Relaxed crystal structures

Ga3BN4 (Cc), relaxed in HSE06:
{"group": "Cc", "cell": {"a": 11.048, "b": 3.194, "c": 10.613, "beta": 117.14}, "sites": [["Ga", "4a", 0, 0.0521, 0], ["Ga", "4a", 0.2369, -0.1055, 0.291], ["Ga", "4a", 0.4809, -0.0532, 0.2368], ["B", "4a", 0.7265, 0.1492, 0.013], ["N", "4a", 0.0473, -0.0527, 0.1917], ["N", "4a", 0.2929, -0.1577, 0.1477], ["N", "4a", 0.5709, -0.0562, 0.4456], ["N", "4a", 0.7962, -0.1018, 0.4166]]}

Ga23SbB8N32 (P1), relaxed in HSE06:
{"group": "P1", "cell": {"a": 11.185, "b": 6.419, "c": 10.624, "alpha": 89.89, "beta": 117.56, "gamma": 90.45}, "sites": [["Sb", "1a", -0.0125, 0.0087, -0.0307], ["Ga", "1a", 0.0013, 0.5195, -0.0003], ["Ga", "1a", 0.498, 0.283, 0.0022], ["Ga", "1a", 0.5008, 0.7769, 0.0007], ["Ga", "1a", 0, 0.9708, 0.5], ["Ga", "1a", -0.0002, 0.4703, 0.4953], ["Ga", "1a", 0.4986, 0.2239, 0.4982], ["Ga", "1a", 0.4995, 0.7255, 0.4999], ["Ga", "1a", 0.2374, 0.9436, 0.2859], ["Ga", "1a", 0.2368, 0.4434, 0.2902], ["Ga", "1a", 0.7368, 0.1981, 0.2952], ["Ga", "1a", 0.738, 0.6978, 0.2921], ["Ga", "1a", 0.2388, 0.0529, 0.7924], ["Ga", "1a", 0.2365, 0.5538, 0.7887], ["Ga", "1a", 0.7305, 0.3149, 0.7889], ["Ga", "1a", 0.7338, 0.8149, 0.79], ["Ga", "1a", 0.4837, 0.9734, 0.2379], ["Ga", "1a", 0.4855, 0.4744, 0.2417], ["Ga", "1a", 0.9764, 0.217, 0.2316], ["Ga", "1a", 0.981, 0.7166, 0.2346], ["Ga", "1a", 0.4797, 0.0339, 0.7377], ["Ga", "1a", 0.4787, 0.5332, 0.7356], ["Ga", "1a", 0.9812, 0.2739, 0.7336], ["Ga", "1a", 0.981, 0.7664, 0.7351], ["B", "1a", 0.7124, 0.0872, 0.013], ["B", "1a", 0.7269, 0.5796, 0.0131], ["B", "1a", 0.2334, 0.332, 0.0156], ["B", "1a", 0.2377, 0.8058, 0.0148], ["B", "1a", 0.7273, 0.9221, 0.5138], ["B", "1a", 0.7284, 0.4282, 0.5167], ["B", "1a", 0.2251, 0.1711, 0.5105], ["B", "1a", 0.2259, 0.6751, 0.5106], ["N", "1a", 0.0448, 0.9699, 0.18], ["N", "1a", 0.047, 0.4669, 0.1908], ["N", "1a", 0.5488, 0.2261, 0.1949], ["N", "1a", 0.5498, 0.724, 0.1934], ["N", "1a", 0.0491, 0.0206, 0.694], ["N", "1a", 0.048, 0.5211, 0.6868], ["N", "1a", 0.5418, 0.2849, 0.6879], ["N", "1a", 0.5448, 0.7838, 0.6913], ["N", "1a", 0.2979, 0.9134, 0.148], ["N", "1a", 0.2999, 0.4157, 0.1541], ["N", "1a", 0.79, 0.1697, 0.1523], ["N", "1a", 0.7948, 0.6699, 0.1501], ["N", "1a", 0.2917, 0.0813, 0.647], ["N", "1a", 0.2918, 0.5808, 0.6456], ["N", "1a", 0.7948, 0.3296, 0.6516], ["N", "1a", 0.7919, 0.8193, 0.6463], ["N", "1a", 0.5725, 0.9725, 0.4473], ["N", "1a", 0.5735, 0.4736, 0.4496], ["N", "1a", 0.0695, 0.2155, 0.4414], ["N", "1a", 0.0708, 0.7213, 0.4423], ["N", "1a", 0.5612, 0.0342, 0.9474], ["N", "1a", 0.5724, 0.5322, 0.9457], ["N", "1a", 0.0807, 0.2868, 0.9465], ["N", "1a", 0.0941, 0.7352, 0.9489], ["N", "1a", 0.7968, 0.9487, 0.4187], ["N", "1a", 0.7963, 0.4505, 0.419], ["N", "1a", 0.2936, 0.1933, 0.4132], ["N", "1a", 0.2942, 0.6979, 0.4137], ["N", "1a", 0.7703, 0.0734, 0.9143], ["N", "1a", 0.7967, 0.5611, 0.9168], ["N", "1a", 0.2982, 0.3056, 0.9171], ["N", "1a", 0.3023, 0.7993, 0.915]]}

Ga23TaB8N32 (P1), relaxed in HSE06:
{"group": "P1", "cell": {"a": 11.079, "b": 6.419, "c": 10.652, "alpha": 90.48, "beta": 117.5, "gamma": 89.59}, "sites": [["Ta", "1a", 0.0241, 0.0256, 0.0019], ["Ga", "1a", -0.002, 0.5242, -0.0013], ["Ga", "1a", 0.5025, 0.2798, 0.0014], ["Ga", "1a", 0.5023, 0.7785, 0.0007], ["Ga", "1a", 0.0011, 0.9716, 0.5007], ["Ga", "1a", -0.0011, 0.4718, 0.4973], ["Ga", "1a", 0.5007, 0.2251, 0.5012], ["Ga", "1a", 0.5024, 0.7249, 0.5027], ["Ga", "1a", 0.2365, 0.9413, 0.2954], ["Ga", "1a", 0.2374, 0.4428, 0.2894], ["Ga", "1a", 0.7357, 0.1957, 0.2937], ["Ga", "1a", 0.7351, 0.6983, 0.2921], ["Ga", "1a", 0.2392, 0.0563, 0.7916], ["Ga", "1a", 0.2383, 0.5548, 0.7877], ["Ga", "1a", 0.74, 0.2993, 0.7945], ["Ga", "1a", 0.7419, 0.8098, 0.7964], ["Ga", "1a", 0.4749, 0.9797, 0.234], ["Ga", "1a", 0.4839, 0.4772, 0.2397], ["Ga", "1a", 0.9781, 0.2172, 0.237], ["Ga", "1a", 0.9795, 0.7127, 0.2387], ["Ga", "1a", 0.4828, 0.0289, 0.738], ["Ga", "1a", 0.4845, 0.5291, 0.7378], ["Ga", "1a", 0.9813, 0.2798, 0.7343], ["Ga", "1a", 0.9789, 0.7735, 0.7321], ["B", "1a", 0.725, 0.0766, 0.0148], ["B", "1a", 0.7269, 0.5748, 0.014], ["B", "1a", 0.2322, 0.3419, 0.0108], ["B", "1a", 0.2296, 0.8153, 0.0087], ["B", "1a", 0.7253, 0.9252, 0.5127], ["B", "1a", 0.7267, 0.427, 0.515], ["B", "1a", 0.2267, 0.1745, 0.513], ["B", "1a", 0.2276, 0.6719, 0.5127], ["N", "1a", 0.0444, 0.9613, 0.1957], ["N", "1a", 0.0466, 0.4635, 0.1902], ["N", "1a", 0.5459, 0.2251, 0.1922], ["N", "1a", 0.5444, 0.7293, 0.1918], ["N", "1a", 0.0488, 0.0248, 0.6934], ["N", "1a", 0.0483, 0.526, 0.6876], ["N", "1a", 0.5489, 0.2766, 0.6927], ["N", "1a", 0.5504, 0.7784, 0.6942], ["N", "1a", 0.2815, 0.9302, 0.14], ["N", "1a", 0.2967, 0.4297, 0.149], ["N", "1a", 0.791, 0.1696, 0.1516], ["N", "1a", 0.7922, 0.6658, 0.1507], ["N", "1a", 0.2938, 0.0802, 0.6477], ["N", "1a", 0.2957, 0.5785, 0.6471], ["N", "1a", 0.7938, 0.3318, 0.6496], ["N", "1a", 0.7911, 0.8279, 0.6466], ["N", "1a", 0.5686, 0.9725, 0.4442], ["N", "1a", 0.5714, 0.4724, 0.4474], ["N", "1a", 0.0705, 0.2181, 0.4452], ["N", "1a", 0.0717, 0.7174, 0.4461], ["N", "1a", 0.5698, 0.0298, 0.9466], ["N", "1a", 0.5723, 0.5297, 0.9462], ["N", "1a", 0.0807, 0.3006, 0.9409], ["N", "1a", 0.0798, 0.7555, 0.9419], ["N", "1a", 0.796, 0.9487, 0.4182], ["N", "1a", 0.7946, 0.4499, 0.4173], ["N", "1a", 0.2959, 0.1968, 0.4161], ["N", "1a", 0.2973, 0.6945, 0.4167], ["N", "1a", 0.7958, 0.0556, 0.9235], ["N", "1a", 0.7968, 0.5525, 0.9179], ["N", "1a", 0.301, 0.3086, 0.9158], ["N", "1a", 0.2998, 0.8027, 0.9148]]}

Ga24TaB7N32 (P1), relaxed in HSE06:
{"group": "P1", "cell": {"a": 11.111, "b": 6.385, "c": 10.702, "alpha": 90.17, "beta": 117.4, "gamma": 88.89}, "sites": [["Ta", "1a", 0.7461, 0.0318, 0.0501], ["Ga", "1a", 0.0118, 0.029, -0.0018], ["Ga", "1a", -0.0014, 0.5275, -0.001], ["Ga", "1a", 0.493, 0.2783, 0.0002], ["Ga", "1a", 0.4893, 0.758, -0.0019], ["Ga", "1a", -0.0044, 0.9805, 0.4973], ["Ga", "1a", -0.002, 0.4806, 0.5006], ["Ga", "1a", 0.5007, 0.2196, 0.5011], ["Ga", "1a", 0.4978, 0.7206, 0.4999], ["Ga", "1a", 0.2332, 0.9553, 0.2899], ["Ga", "1a", 0.2387, 0.4534, 0.2905], ["Ga", "1a", 0.7501, 0.1785, 0.296], ["Ga", "1a", 0.7381, 0.697, 0.2905], ["Ga", "1a", 0.2369, 0.0507, 0.7904], ["Ga", "1a", 0.2354, 0.5509, 0.7881], ["Ga", "1a", 0.7406, 0.295, 0.7869], ["Ga", "1a", 0.7387, 0.7848, 0.7873], ["Ga", "1a", 0.4815, 0.9682, 0.2377], ["Ga", "1a", 0.4858, 0.4636, 0.24], ["Ga", "1a", 0.977, 0.2539, 0.2412], ["Ga", "1a", 0.9831, 0.74, 0.2408], ["Ga", "1a", 0.477, 0.0218, 0.7319], ["Ga", "1a", 0.4824, 0.5226, 0.7389], ["Ga", "1a", 0.9828, 0.2801, 0.737], ["Ga", "1a", 0.9816, 0.78, 0.7371], ["B", "1a", 0.7355, 0.5269, 0.0222], ["B", "1a", 0.2279, 0.3264, 0.0137], ["B", "1a", 0.2263, 0.8184, 0.0138], ["B", "1a", 0.7246, 0.9119, 0.5152], ["B", "1a", 0.7269, 0.4206, 0.5103], ["B", "1a", 0.2253, 0.1813, 0.5129], ["B", "1a", 0.226, 0.678, 0.5132], ["N", "1a", 0.0379, 0.9972, 0.1869], ["N", "1a", 0.05, 0.4938, 0.1927], ["N", "1a", 0.5546, 0.2121, 0.1935], ["N", "1a", 0.5473, 0.7143, 0.192], ["N", "1a", 0.0474, 0.0269, 0.6909], ["N", "1a", 0.047, 0.5278, 0.6909], ["N", "1a", 0.55, 0.268, 0.6937], ["N", "1a", 0.5478, 0.7706, 0.6923], ["N", "1a", 0.2915, 0.9171, 0.1485], ["N", "1a", 0.297, 0.4152, 0.15], ["N", "1a", 0.784, 0.3241, 0.1038], ["N", "1a", 0.7858, 0.7216, 0.1328], ["N", "1a", 0.2911, 0.0823, 0.6467], ["N", "1a", 0.2937, 0.5814, 0.6477], ["N", "1a", 0.7942, 0.3236, 0.644], ["N", "1a", 0.7926, 0.8157, 0.6481], ["N", "1a", 0.5685, 0.9638, 0.4459], ["N", "1a", 0.5706, 0.4656, 0.4457], ["N", "1a", 0.0719, 0.2314, 0.4477], ["N", "1a", 0.0705, 0.727, 0.4463], ["N", "1a", 0.5475, 0.0159, 0.9396], ["N", "1a", 0.5655, 0.5201, 0.944], ["N", "1a", 0.0748, 0.2831, 0.9463], ["N", "1a", 0.074, 0.7737, 0.9465], ["N", "1a", 0.7946, 0.9322, 0.425], ["N", "1a", 0.7963, 0.4443, 0.4137], ["N", "1a", 0.295, 0.2028, 0.4168], ["N", "1a", 0.2941, 0.7043, 0.4165], ["N", "1a", 0.8137, 0.037, 0.9047], ["N", "1a", 0.7977, 0.5416, 0.9114], ["N", "1a", 0.294, 0.3001, 0.9161], ["N", "1a", 0.2921, 0.7955, 0.9159]]}

Ga23SbB8N32 (P1), relaxed in HSE06:
{"group": "P1", "cell": {"a": 10.985, "b": 6.378, "c": 10.737, "alpha": 89.81, "beta": 116.7, "gamma": 89.77}, "sites": [["Sb", "1a", 0.4414, 0.9923, 0.2339], ["Ga", "1a", 0.0034, 0.0242, 0.0001], ["Ga", "1a", 0.0055, 0.5232, -0.0006], ["Ga", "1a", 0.4959, 0.276, -0.0025], ["Ga", "1a", 0.4945, 0.7783, -0.0042], ["Ga", "1a", 0.0013, 0.9717, 0.4992], ["Ga", "1a", -0.0042, 0.4726, 0.4954], ["Ga", "1a", 0.5028, 0.2351, 0.509], ["Ga", "1a", 0.5033, 0.7315, 0.5065], ["Ga", "1a", 0.2471, 0.959, 0.3114], ["Ga", "1a", 0.2374, 0.4495, 0.2899], ["Ga", "1a", 0.7372, 0.195, 0.2926], ["Ga", "1a", 0.7313, 0.7059, 0.2904], ["Ga", "1a", 0.237, 0.0524, 0.7833], ["Ga", "1a", 0.2346, 0.5357, 0.7834], ["Ga", "1a", 0.7411, 0.3065, 0.7957], ["Ga", "1a", 0.7401, 0.8052, 0.7952], ["Ga", "1a", 0.4756, 0.4782, 0.2387], ["Ga", "1a", 0.983, 0.2214, 0.2357], ["Ga", "1a", 0.9814, 0.7241, 0.236], ["Ga", "1a", 0.4827, 0.031, 0.74], ["Ga", "1a", 0.4816, 0.5308, 0.7405], ["Ga", "1a", 0.9788, 0.2722, 0.7349], ["Ga", "1a", 0.9791, 0.7688, 0.7301], ["B", "1a", 0.7273, 0.0733, 0.0155], ["B", "1a", 0.7268, 0.5779, 0.0154], ["B", "1a", 0.2293, 0.2611, 0.0178], ["B", "1a", 0.2092, 0.8476, -0.0312], ["B", "1a", 0.7309, 0.9309, 0.5199], ["B", "1a", 0.7244, 0.4283, 0.5125], ["B", "1a", 0.2266, 0.1839, 0.5152], ["B", "1a", 0.2263, 0.67, 0.5116], ["N", "1a", 0.0577, 0.9717, 0.1931], ["N", "1a", 0.0469, 0.4746, 0.1896], ["N", "1a", 0.5455, 0.2262, 0.1929], ["N", "1a", 0.5332, 0.7422, 0.1893], ["N", "1a", 0.0465, 0.0224, 0.6881], ["N", "1a", 0.0443, 0.5186, 0.6847], ["N", "1a", 0.5508, 0.2813, 0.6984], ["N", "1a", 0.5493, 0.7792, 0.6961], ["N", "1a", 0.2574, 1.0256, 0.0555], ["N", "1a", 0.2917, 0.4104, 0.1479], ["N", "1a", 0.7941, 0.1657, 0.1504], ["N", "1a", 0.7902, 0.6742, 0.1493], ["N", "1a", 0.2932, 0.0761, 0.6439], ["N", "1a", 0.2918, 0.5696, 0.6424], ["N", "1a", 0.7903, 0.3324, 0.6461], ["N", "1a", 0.7943, 0.8286, 0.6507], ["N", "1a", 0.5815, 0.9844, 0.4596], ["N", "1a", 0.5695, 0.4797, 0.446], ["N", "1a", 0.0689, 0.2209, 0.4431], ["N", "1a", 0.0699, 0.719, 0.4427], ["N", "1a", 0.5711, 0.0294, 0.9479], ["N", "1a", 0.571, 0.5311, 0.9496], ["N", "1a", 0.0624, 0.2753, 0.9384], ["N", "1a", 0.0659, 0.7758, 0.934], ["N", "1a", 0.7967, 0.9488, 0.4186], ["N", "1a", 0.7904, 0.4516, 0.4126], ["N", "1a", 0.2982, 0.2152, 0.4254], ["N", "1a", 0.2987, 0.6989, 0.4194], ["N", "1a", 0.7976, 0.051, 0.9206], ["N", "1a", 0.7981, 0.554, 0.9209], ["N", "1a", 0.2972, 0.2954, 0.9083], ["N", "1a", 0.2926, 0.7842, 0.8971]]}

AuGa24B7N32 (P1), relaxed in HSE06:
{"group": "P1", "cell": {"a": 11.143, "b": 6.414, "c": 10.608, "alpha": 89.08, "beta": 117.2, "gamma": 89.39}, "sites": [["Au", "1a", 0.7497, -0.0001, 0.0616], ["Ga", "1a", 0.0102, 0.0248, -0.0024], ["Ga", "1a", -0.0017, 0.5231, -0.0029], ["Ga", "1a", 0.4903, 0.2665, -0.0044], ["Ga", "1a", 0.4889, 0.7506, -0.0037], ["Ga", "1a", 0.0009, 0.9835, 0.4996], ["Ga", "1a", -0.0007, 0.4832, 0.4997], ["Ga", "1a", 0.5013, 0.2247, 0.501], ["Ga", "1a", 0.501, 0.7259, 0.5001], ["Ga", "1a", 0.2359, 0.9578, 0.2898], ["Ga", "1a", 0.2426, 0.4595, 0.291], ["Ga", "1a", 0.7374, 0.2296, 0.2891], ["Ga", "1a", 0.7366, 0.713, 0.2918], ["Ga", "1a", 0.2378, 0.0469, 0.7912], ["Ga", "1a", 0.2346, 0.5474, 0.7884], ["Ga", "1a", 0.7386, 0.2909, 0.7896], ["Ga", "1a", 0.74, 0.7771, 0.7885], ["Ga", "1a", 0.4792, 0.9753, 0.234], ["Ga", "1a", 0.4823, 0.4739, 0.2369], ["Ga", "1a", 0.9857, 0.2548, 0.2373], ["Ga", "1a", 0.9862, 0.735, 0.2402], ["Ga", "1a", 0.4768, 0.017, 0.7319], ["Ga", "1a", 0.4858, 0.5191, 0.7428], ["Ga", "1a", 0.9817, 0.2801, 0.7375], ["Ga", "1a", 0.9819, 0.7796, 0.7361], ["B", "1a", 0.7392, 0.5084, 0.0388], ["B", "1a", 0.2273, 0.3243, 0.0129], ["B", "1a", 0.2256, 0.8139, 0.0133], ["B", "1a", 0.7258, 0.9301, 0.5086], ["B", "1a", 0.7265, 0.434, 0.5137], ["B", "1a", 0.2251, 0.1799, 0.5104], ["B", "1a", 0.2297, 0.6792, 0.5153], ["N", "1a", 0.0425, 0.995, 0.1902], ["N", "1a", 0.0555, 0.4963, 0.193], ["N", "1a", 0.5486, 0.224, 0.1919], ["N", "1a", 0.5474, 0.7245, 0.1932], ["N", "1a", 0.0474, 0.0295, 0.6917], ["N", "1a", 0.0466, 0.5285, 0.6906], ["N", "1a", 0.5488, 0.2665, 0.6941], ["N", "1a", 0.5503, 0.7678, 0.6933], ["N", "1a", 0.2909, 0.9198, 0.1456], ["N", "1a", 0.2959, 0.422, 0.1466], ["N", "1a", 0.792, 0.3049, 0.1377], ["N", "1a", 0.7927, 0.6915, 0.1442], ["N", "1a", 0.2894, 0.0752, 0.6431], ["N", "1a", 0.2968, 0.5785, 0.6501], ["N", "1a", 0.7939, 0.3316, 0.6467], ["N", "1a", 0.7926, 0.8191, 0.6394], ["N", "1a", 0.5706, 0.9737, 0.4438], ["N", "1a", 0.5703, 0.4732, 0.4458], ["N", "1a", 0.0701, 0.2325, 0.4442], ["N", "1a", 0.0735, 0.7296, 0.4477], ["N", "1a", 0.5276, 0.0077, 0.9307], ["N", "1a", 0.5701, 0.5085, 0.9514], ["N", "1a", 0.0752, 0.2809, 0.9476], ["N", "1a", 0.073, 0.7726, 0.9466], ["N", "1a", 0.7968, 0.9669, 0.4108], ["N", "1a", 0.7961, 0.4658, 0.4184], ["N", "1a", 0.2957, 0.2051, 0.4148], ["N", "1a", 0.2973, 0.7068, 0.4172], ["N", "1a", 0.8163, 0.031, 0.8888], ["N", "1a", 0.7988, 0.5264, 0.9199], ["N", "1a", 0.2918, 0.2945, 0.9146], ["N", "1a", 0.2901, 0.7866, 0.9154]]}

Ga24IrB7N32 (P1), relaxed in HSE06:
{"group": "P1", "cell": {"a": 11.084, "b": 6.421, "c": 10.594, "alpha": 89.35, "beta": 117.31, "gamma": 89.14}, "sites": [["Ir", "1a", 0.7668, -0.0144, 0.0613], ["Ga", "1a", 0.0077, 0.0282, -0.006], ["Ga", "1a", -0.0017, 0.5246, -0.0034], ["Ga", "1a", 0.4972, 0.2607, -0.0033], ["Ga", "1a", 0.4936, 0.7539, -0.0021], ["Ga", "1a", -0.0002, 0.9834, 0.4992], ["Ga", "1a", 0, 0.4817, 0.5014], ["Ga", "1a", 0.5008, 0.2243, 0.501], ["Ga", "1a", 0.5012, 0.7276, 0.5005], ["Ga", "1a", 0.2302, 0.9552, 0.2886], ["Ga", "1a", 0.2431, 0.457, 0.2917], ["Ga", "1a", 0.7384, 0.2272, 0.2842], ["Ga", "1a", 0.7356, 0.7136, 0.2936], ["Ga", "1a", 0.2379, 0.0473, 0.7917], ["Ga", "1a", 0.2376, 0.5471, 0.791], ["Ga", "1a", 0.7391, 0.2981, 0.7894], ["Ga", "1a", 0.7412, 0.7889, 0.7915], ["Ga", "1a", 0.4776, 0.9772, 0.234], ["Ga", "1a", 0.4827, 0.4739, 0.2364], ["Ga", "1a", 0.9829, 0.2565, 0.2375], ["Ga", "1a", 0.9845, 0.7263, 0.2428], ["Ga", "1a", 0.4839, 0.0201, 0.7402], ["Ga", "1a", 0.4864, 0.5223, 0.7423], ["Ga", "1a", 0.9822, 0.2804, 0.7373], ["Ga", "1a", 0.9818, 0.7796, 0.7355], ["B", "1a", 0.7366, 0.5061, 0.0354], ["B", "1a", 0.2291, 0.3233, 0.0132], ["B", "1a", 0.2252, 0.8164, 0.0129], ["B", "1a", 0.7255, 0.9331, 0.5093], ["B", "1a", 0.7259, 0.4321, 0.5121], ["B", "1a", 0.2268, 0.1782, 0.5132], ["B", "1a", 0.229, 0.6785, 0.5155], ["N", "1a", 0.0285, 0.9913, 0.1841], ["N", "1a", 0.0554, 0.4932, 0.1928], ["N", "1a", 0.5488, 0.2232, 0.1921], ["N", "1a", 0.546, 0.7254, 0.1938], ["N", "1a", 0.0476, 0.029, 0.6917], ["N", "1a", 0.0482, 0.5281, 0.6923], ["N", "1a", 0.5486, 0.2695, 0.6936], ["N", "1a", 0.5506, 0.7706, 0.6935], ["N", "1a", 0.2876, 0.9228, 0.1456], ["N", "1a", 0.296, 0.4223, 0.1468], ["N", "1a", 0.7886, 0.2977, 0.1272], ["N", "1a", 0.7899, 0.6894, 0.1432], ["N", "1a", 0.2938, 0.0774, 0.6476], ["N", "1a", 0.2967, 0.5788, 0.6501], ["N", "1a", 0.7938, 0.3311, 0.6453], ["N", "1a", 0.7926, 0.8246, 0.6409], ["N", "1a", 0.5696, 0.9749, 0.4435], ["N", "1a", 0.5694, 0.4734, 0.4452], ["N", "1a", 0.0706, 0.2308, 0.4454], ["N", "1a", 0.0727, 0.7285, 0.4487], ["N", "1a", 0.5568, 0.0022, 0.947], ["N", "1a", 0.5695, 0.5079, 0.95], ["N", "1a", 0.076, 0.2816, 0.9473], ["N", "1a", 0.0722, 0.7742, 0.9457], ["N", "1a", 0.7966, 0.9675, 0.4109], ["N", "1a", 0.7962, 0.4639, 0.4165], ["N", "1a", 0.2938, 0.2014, 0.4141], ["N", "1a", 0.2956, 0.7065, 0.4164], ["N", "1a", 0.8116, 0.0459, 0.8993], ["N", "1a", 0.7989, 0.534, 0.9185], ["N", "1a", 0.2954, 0.2925, 0.9159], ["N", "1a", 0.2927, 0.7898, 0.9167]]}

Ga23ReB8N32 (P1), relaxed in HSE06:
{"group": "P1", "cell": {"a": 11.014, "b": 6.372, "c": 10.643, "alpha": 89.69, "beta": 116.64, "gamma": 89.25}, "sites": [["Re", "1a", 0.4404, 1.0252, 0.2233], ["Ga", "1a", 0.0015, 0.0164, 0], ["Ga", "1a", -0.0051, 0.5165, -0.0026], ["Ga", "1a", 0.502, 0.2828, 0.0008], ["Ga", "1a", 0.4945, 0.7853, 0.0054], ["Ga", "1a", 0.0006, 0.9723, 0.4993], ["Ga", "1a", -0.0037, 0.4739, 0.496], ["Ga", "1a", 0.4989, 0.2282, 0.5002], ["Ga", "1a", 0.5025, 0.736, 0.4993], ["Ga", "1a", 0.2455, 0.9546, 0.2968], ["Ga", "1a", 0.2382, 0.4429, 0.2943], ["Ga", "1a", 0.7404, 0.2017, 0.2928], ["Ga", "1a", 0.7301, 0.709, 0.2903], ["Ga", "1a", 0.2345, 0.0452, 0.7888], ["Ga", "1a", 0.2352, 0.5397, 0.7828], ["Ga", "1a", 0.7361, 0.3027, 0.7914], ["Ga", "1a", 0.7365, 0.8044, 0.7899], ["Ga", "1a", 0.4837, 0.4896, 0.2437], ["Ga", "1a", 0.9832, 0.2225, 0.2365], ["Ga", "1a", 0.9804, 0.7255, 0.236], ["Ga", "1a", 0.4813, 0.0337, 0.7397], ["Ga", "1a", 0.4827, 0.5351, 0.7379], ["Ga", "1a", 0.981, 0.2718, 0.7365], ["Ga", "1a", 0.9756, 0.7676, 0.7285], ["B", "1a", 0.728, 0.0739, 0.0148], ["B", "1a", 0.7242, 0.579, 0.0144], ["B", "1a", 0.2295, 0.3038, 0.0144], ["B", "1a", 0.2109, 0.8012, -0.0103], ["B", "1a", 0.7272, 0.931, 0.5111], ["B", "1a", 0.7268, 0.4302, 0.5149], ["B", "1a", 0.2253, 0.1793, 0.5166], ["B", "1a", 0.2268, 0.6722, 0.5097], ["N", "1a", 0.0534, 0.9727, 0.1928], ["N", "1a", 0.049, 0.4748, 0.1905], ["N", "1a", 0.5544, 0.2483, 0.1944], ["N", "1a", 0.5366, 0.752, 0.199], ["N", "1a", 0.0456, 0.0198, 0.6904], ["N", "1a", 0.0467, 0.5175, 0.6875], ["N", "1a", 0.5475, 0.281, 0.6933], ["N", "1a", 0.5469, 0.7841, 0.6906], ["N", "1a", 0.2747, 0.8931, 0.1218], ["N", "1a", 0.3061, 0.3608, 0.1624], ["N", "1a", 0.7953, 0.171, 0.1478], ["N", "1a", 0.7904, 0.6745, 0.1485], ["N", "1a", 0.2924, 0.0804, 0.6505], ["N", "1a", 0.2936, 0.5748, 0.6433], ["N", "1a", 0.7943, 0.3338, 0.6501], ["N", "1a", 0.7906, 0.8289, 0.6447], ["N", "1a", 0.5768, 0.9849, 0.4455], ["N", "1a", 0.572, 0.4789, 0.4497], ["N", "1a", 0.0687, 0.2206, 0.4446], ["N", "1a", 0.071, 0.7195, 0.4433], ["N", "1a", 0.5716, 0.0317, 0.9484], ["N", "1a", 0.5688, 0.539, 0.9477], ["N", "1a", 0.0742, 0.2698, 0.9468], ["N", "1a", 0.0601, 0.762, 0.9331], ["N", "1a", 0.799, 0.9527, 0.4166], ["N", "1a", 0.7945, 0.4557, 0.4163], ["N", "1a", 0.2955, 0.2062, 0.4252], ["N", "1a", 0.2983, 0.6985, 0.4147], ["N", "1a", 0.7975, 0.0483, 0.9175], ["N", "1a", 0.7937, 0.5498, 0.9174], ["N", "1a", 0.297, 0.2913, 0.917], ["N", "1a", 0.2892, 0.7837, 0.9043]]}

Ga24B8N31F (P1), relaxed in HSE06:
{"group": "P1", "cell": {"a": 11.049, "b": 6.455, "c": 10.63, "alpha": 91.44, "beta": 116.98, "gamma": 89.47}, "sites": [["Ga", "1a", -0.0125, 0.0087, -0.0307], ["Ga", "1a", -0.0109, 0.5076, -0.031], ["Ga", "1a", 0.497, 0.295, -0.0179], ["Ga", "1a", 0.4899, 0.7756, -0.0313], ["Ga", "1a", -0.0073, 0.9495, 0.4724], ["Ga", "1a", -0.0097, 0.4537, 0.4701], ["Ga", "1a", 0.4885, 0.2017, 0.467], ["Ga", "1a", 0.489, 0.6898, 0.4738], ["Ga", "1a", 0.2214, 0.9225, 0.2634], ["Ga", "1a", 0.2287, 0.4215, 0.2587], ["Ga", "1a", 0.7415, 0.1661, 0.2723], ["Ga", "1a", 0.727, 0.6705, 0.2594], ["Ga", "1a", 0.227, 0.0364, 0.7607], ["Ga", "1a", 0.2257, 0.5335, 0.7599], ["Ga", "1a", 0.7253, 0.2864, 0.7582], ["Ga", "1a", 0.7252, 0.7859, 0.761], ["Ga", "1a", 0.462, 0.8978, 0.2275], ["Ga", "1a", 0.4729, 0.4437, 0.18], ["Ga", "1a", 0.9709, 0.2041, 0.2069], ["Ga", "1a", 0.971, 0.7001, 0.2067], ["Ga", "1a", 0.4705, 0.0165, 0.7073], ["Ga", "1a", 0.4695, 0.5136, 0.7056], ["Ga", "1a", 0.9694, 0.2572, 0.7045], ["Ga", "1a", 0.9717, 0.7577, 0.7073], ["B", "1a", 0.7124, 0.0653, -0.0181], ["B", "1a", 0.7152, 0.5685, -0.022], ["B", "1a", 0.2135, 0.3066, -0.0225], ["B", "1a", 0.2139, 0.8058, -0.0188], ["B", "1a", 0.7173, 0.8974, 0.4872], ["B", "1a", 0.7127, 0.4004, 0.4788], ["B", "1a", 0.2156, 0.1555, 0.4827], ["B", "1a", 0.2154, 0.6524, 0.4823], ["N", "1a", 0.0328, 0.9506, 0.1601], ["N", "1a", 0.0378, 0.4495, 0.1606], ["F", "1a", 0.5571, 0.1302, 0.2244], ["N", "1a", 0.5399, 0.7106, 0.1583], ["N", "1a", 0.0371, 0.0042, 0.6625], ["N", "1a", 0.0351, 0.5055, 0.6608], ["N", "1a", 0.5354, 0.2615, 0.6589], ["N", "1a", 0.5356, 0.7606, 0.6631], ["N", "1a", 0.278, 0.8943, 0.1201], ["N", "1a", 0.2854, 0.3929, 0.1161], ["N", "1a", 0.7814, 0.1522, 0.1206], ["N", "1a", 0.7841, 0.6522, 0.1174], ["N", "1a", 0.2813, 0.0599, 0.6154], ["N", "1a", 0.2808, 0.5592, 0.6157], ["N", "1a", 0.7799, 0.3066, 0.6128], ["N", "1a", 0.7844, 0.8069, 0.6206], ["N", "1a", 0.5606, 0.935, 0.427], ["N", "1a", 0.5574, 0.4423, 0.4047], ["N", "1a", 0.0589, 0.1987, 0.4155], ["N", "1a", 0.0601, 0.6978, 0.415], ["N", "1a", 0.5579, 0.0297, 0.9174], ["N", "1a", 0.562, 0.5343, 0.908], ["N", "1a", 0.0578, 0.2575, 0.9134], ["N", "1a", 0.0596, 0.759, 0.9148], ["N", "1a", 0.7883, 0.9205, 0.3907], ["N", "1a", 0.7845, 0.4244, 0.3839], ["N", "1a", 0.2841, 0.1779, 0.3851], ["N", "1a", 0.2845, 0.6755, 0.3859], ["N", "1a", 0.7832, 0.04, 0.8857], ["N", "1a", 0.7872, 0.5381, 0.8838], ["N", "1a", 0.2792, 0.2864, 0.8791], ["N", "1a", 0.2848, 0.7864, 0.886]]}
